Relaxed structures: F-43m YPtSb(100) on P63/mmc InGaO3(10-12)

4 cells of YPtSb(100) on 2 of InGaO3(10-12), with [010] along [1-210]; the film is strained by +1.5% and +1.2% in the plane and −1.0% along its normal. The learned potential PET-MAD placed the film on the substrate, for up to three pairs of terminations. DFT then relaxed up to 6 Å on each side of the interface, with the rest of the substrate held and the rest of the film rigid, and the same atoms of each slab alone.

The interface (28 Ga, 28 In, 84 O, 28 Pt, 28 Sb and 28 Y atoms), relaxed in r2SCAN+rVV10:
224
Lattice="6.643 0 0 0 13.3323 0 0 0 53.76" pbc="T T F"
O 1.644 6.358 6.522
O 4.965 6.358 6.522
O 1.664 2.352 6.807
O 4.986 2.352 6.807
O 3.318 10.963 7.294
O 6.639 10.963 7.294
Ga 0.003 2.117 7.468
Ga 3.325 2.117 7.468
In 3.307 5.934 7.566
In 6.628 5.934 7.566
In 1.659 12.188 7.947
In 4.98 12.188 7.947
O -0.001 0.28 8.121
O 3.321 0.28 8.121
Ga 0 9.484 8.414
Ga 3.322 9.484 8.414
O 3.319 7.758 8.988
O 6.641 7.758 8.988
O 0.001 3.117 9.108
O 3.323 3.117 9.108
O 1.665 5.364 9.086
O 4.987 5.364 9.086
O 1.662 10.02 9.171
O 4.983 10.02 9.171
Ga 1.662 3.62 9.908
Ga 4.984 3.62 9.908
O 1.662 12.451 10.095
O 4.983 12.451 10.095
In 0.001 0.505 10.389
In 3.322 0.505 10.389
In 1.659 7.049 10.358
In 4.981 7.049 10.358
O 1.663 1.823 10.798
O 4.984 1.823 10.798
Ga 1.661 10.677 10.95
Ga 4.983 10.677 10.95
O 1.661 8.874 11.644
O 4.982 8.874 11.644
O 1.66 4.423 11.686
O 4.982 4.423 11.686
O 0 6.609 11.68
O 3.321 6.609 11.68
O 0.001 11.049 11.743
O 3.322 11.049 11.743
O 0 0.339 12.574
O 3.322 0.339 12.574
Ga 0 4.827 12.553
Ga 3.322 4.827 12.553
In 1.661 1.701 12.985
In 4.982 1.701 12.985
In 0 8.367 12.985
In 3.322 8.367 12.985
O 0 3.063 13.397
O 3.322 3.063 13.397
Ga 0 11.907 13.418
Ga 3.322 11.907 13.418
O 0 5.655 14.283
O 3.322 5.655 14.283
O 1.661 7.832 14.304
O 4.982 7.832 14.304
O 0 10.143 14.262
O 3.322 10.143 14.262
O 1.661 12.321 14.283
O 4.982 12.321 14.283
Ga 1.661 6.069 15.148
Ga 4.982 6.069 15.148
O 1.661 1.58 15.169
O 4.982 1.58 15.169
In 0 2.942 15.58
In 3.322 2.942 15.58
In 1.661 9.608 15.58
In 4.982 9.608 15.58
O 1.661 4.305 15.992
O 4.982 4.305 15.992
Ga 1.661 13.148 16.013
Ga 4.982 13.148 16.013
O 0 0.23 16.878
O 3.322 0.23 16.878
O 1.661 6.896 16.878
O 4.982 6.896 16.878
O 0 9.074 16.899
O 3.322 9.074 16.899
O 1.661 11.385 16.857
O 4.982 11.385 16.857
Ga 0 7.31 17.743
Ga 3.322 7.31 17.743
O 0 2.821 17.764
O 3.322 2.821 17.764
In 1.661 4.184 18.175
In 4.982 4.184 18.175
In 0 10.85 18.175
In 3.322 10.85 18.175
Ga 0 1.057 18.608
Ga 3.322 1.057 18.608
O 0 5.546 18.587
O 3.322 5.546 18.587
O 1.665 1.498 19.43
O 0.015 12.623 19.439
O 3.338 12.616 19.426
O 4.981 1.461 19.469
O 6.618 8.12 19.475
O 3.311 8.159 19.454
O 1.658 10.321 19.5
O 4.987 10.327 19.565
Ga 1.648 8.547 20.311
Ga 4.96 8.557 20.345
O 1.641 4.05 20.389
O 4.971 4.051 20.378
In 6.608 5.498 20.697
In 3.296 5.432 20.788
In 1.715 12.113 20.758
In 4.986 12.18 20.759
Ga 1.69 2.274 21.199
Ga 4.965 2.277 21.209
O 1.646 6.808 21.172
O 4.911 6.815 21.195
O 1.78 0.517 21.909
O 4.971 0.539 22.026
O 1.595 9.35 22.043
O 3.334 2.738 22.109
O 0.024 11.672 22.091
O 6.635 2.512 22.171
O 5.022 9.231 22.206
O 3.374 11.541 22.15
O 6.585 5.284 22.749
Ga 0.013 9.983 22.792
O 3.235 5.461 23.024
Ga 3.269 9.841 22.98
In 0.242 0.236 23.298
In 1.507 6.72 23.383
In 4.898 6.986 23.413
Ga 6.551 3.713 23.622
Ga 3.228 3.721 23.677
In 3.7 13.233 23.696
O 3.063 8.143 23.898
O 1.548 3.358 24.43
O 4.906 3.781 24.537
O 2.007 0.638 24.595
O 0.148 9.922 24.595
O 3.24 10.573 24.738
Pt 6.544 6.842 25.491
Pt 5.723 0.094 25.597
Y 1.891 9.08 25.732
Y 5.143 10.816 25.753
Y 1.518 1.911 26.237
Y 4.738 4.894 26.565
Sb 1.471 5.262 26.935
Sb 1.076 12.145 27.017
Sb 4.562 1.848 27.06
Sb 4.877 8.137 27.055
Pt 2.961 0.113 28.427
Pt 6.412 3.466 28.402
Pt 6.467 10.092 28.352
Pt 3.129 6.731 28.479
Sb 1.465 8.407 29.931
Sb 4.728 11.754 29.892
Sb 1.41 1.774 29.957
Sb 4.759 5.079 30.006
Y 4.758 1.733 30.089
Y 1.43 5.084 30.076
Y 4.808 8.454 30.1
Y 1.428 11.711 30.079
Pt 6.42 0.074 31.659
Pt 3.098 3.407 31.659
Pt 6.42 6.74 31.659
Pt 3.098 10.073 31.659
Y 1.435 1.741 33.283
Sb 4.756 1.74 33.284
Sb 1.435 5.073 33.284
Y 4.757 5.074 33.283
Y 1.435 8.407 33.283
Sb 4.756 8.406 33.284
Sb 1.435 11.739 33.284
Y 4.757 11.74 33.283
Pt 3.098 0.074 34.909
Pt 6.42 3.407 34.909
Pt 3.098 6.74 34.909
Pt 6.42 10.073 34.909
Sb 1.435 1.74 36.534
Y 4.757 1.741 36.533
Y 1.435 5.074 36.533
Sb 4.756 5.073 36.534
Sb 1.435 8.406 36.534
Y 4.757 8.407 36.533
Y 1.435 11.74 36.533
Sb 4.756 11.739 36.534
Pt 6.42 0.074 38.159
Pt 3.098 3.407 38.159
Pt 6.42 6.74 38.159
Pt 3.098 10.073 38.159
Y 1.435 1.741 39.783
Sb 4.756 1.74 39.783
Sb 1.435 5.073 39.783
Y 4.757 5.074 39.783
Y 1.435 8.407 39.783
Sb 4.756 8.406 39.783
Sb 1.435 11.739 39.783
Y 4.757 11.74 39.783
Pt 3.098 0.074 41.408
Pt 6.42 3.407 41.408
Pt 3.098 6.74 41.408
Pt 6.42 10.073 41.408
Sb 1.437 1.739 43.014
Y 4.757 1.741 43.013
Y 1.438 5.075 43.012
Sb 4.757 5.074 43.014
Sb 1.437 8.405 43.014
Y 4.757 8.407 43.013
Y 1.438 11.741 43.012
Sb 4.757 11.74 43.014
Pt 6.418 0.074 44.639
Pt 3.095 3.407 44.641
Pt 6.418 6.74 44.639
Pt 3.095 10.073 44.641
Y 1.524 1.651 46.231
Y 4.667 5.167 46.233
Y 1.524 8.317 46.231
Y 4.667 11.833 46.233
Sb 4.709 1.692 46.297
Sb 1.479 5.121 46.299
Sb 4.709 8.358 46.297
Sb 1.479 11.787 46.299
Pt 6.412 3.405 47.315
Pt 6.412 10.072 47.315

The strained slab of F-43m YPtSb(100) alone (28 Pt, 28 Sb and 28 Y atoms), relaxed in r2SCAN+rVV10:
84
Lattice="6.643 0 0 0 13.3323 0 0 0 35.84" pbc="T T F"
Pt 6.356 0.085 7.172
Pt 6.356 6.751 7.172
Sb 4.641 1.807 8.138
Sb 1.428 5.028 8.138
Sb 4.641 8.473 8.138
Sb 1.428 11.694 8.138
Y 1.473 1.85 8.213
Y 4.598 4.984 8.214
Y 1.473 8.517 8.213
Y 4.597 11.65 8.214
Pt 3.034 0.084 9.844
Pt 6.356 3.417 9.844
Pt 3.034 6.75 9.844
Pt 6.356 10.083 9.844
Y 4.7 1.745 11.422
Sb 1.377 1.754 11.43
Y 1.368 5.089 11.421
Sb 4.691 5.08 11.43
Sb 1.377 8.42 11.43
Y 4.7 8.412 11.422
Sb 4.691 11.746 11.43
Y 1.368 11.756 11.421
Pt 6.355 0.084 13.046
Pt 3.034 3.417 13.046
Pt 6.355 6.75 13.046
Pt 3.034 10.083 13.046
Y 1.371 1.751 14.671
Sb 4.692 1.75 14.671
Sb 1.37 5.083 14.671
Y 4.692 5.084 14.671
Y 1.371 8.417 14.671
Sb 4.692 8.416 14.671
Sb 1.37 11.749 14.671
Y 4.692 11.75 14.671
Pt 3.034 0.084 16.296
Pt 6.355 3.417 16.296
Pt 3.034 6.75 16.296
Pt 6.355 10.083 16.296
Sb 1.37 1.75 17.921
Y 4.692 1.751 17.92
Y 1.371 5.084 17.92
Sb 4.692 5.083 17.921
Sb 1.37 8.416 17.921
Y 4.692 8.417 17.92
Y 1.371 11.75 17.92
Sb 4.692 11.749 17.921
Pt 6.355 0.084 19.546
Pt 3.034 3.417 19.546
Pt 6.355 6.75 19.546
Pt 3.034 10.083 19.546
Y 1.371 1.751 21.17
Sb 4.692 1.75 21.171
Sb 1.37 5.083 21.171
Y 4.692 5.084 21.17
Y 1.371 8.417 21.17
Sb 4.692 8.416 21.171
Sb 1.37 11.749 21.171
Y 4.692 11.75 21.17
Pt 3.034 0.084 22.796
Pt 6.355 3.417 22.796
Pt 3.034 6.75 22.796
Pt 6.355 10.083 22.796
Sb 1.373 1.749 24.401
Y 4.692 1.751 24.4
Y 1.373 5.085 24.4
Sb 4.692 5.084 24.401
Sb 1.373 8.415 24.401
Y 4.692 8.417 24.4
Sb 4.692 11.75 24.401
Y 1.373 11.751 24.4
Pt 6.353 0.084 26.026
Pt 3.031 3.417 26.028
Pt 6.353 6.75 26.026
Pt 3.031 10.083 26.028
Y 1.46 1.661 27.618
Y 4.602 5.176 27.621
Y 1.46 8.327 27.618
Y 4.602 11.842 27.621
Sb 4.645 1.701 27.684
Sb 1.414 5.13 27.686
Sb 4.645 8.368 27.684
Sb 1.414 11.797 27.686
Pt 6.347 3.415 28.702
Pt 6.347 10.081 28.702
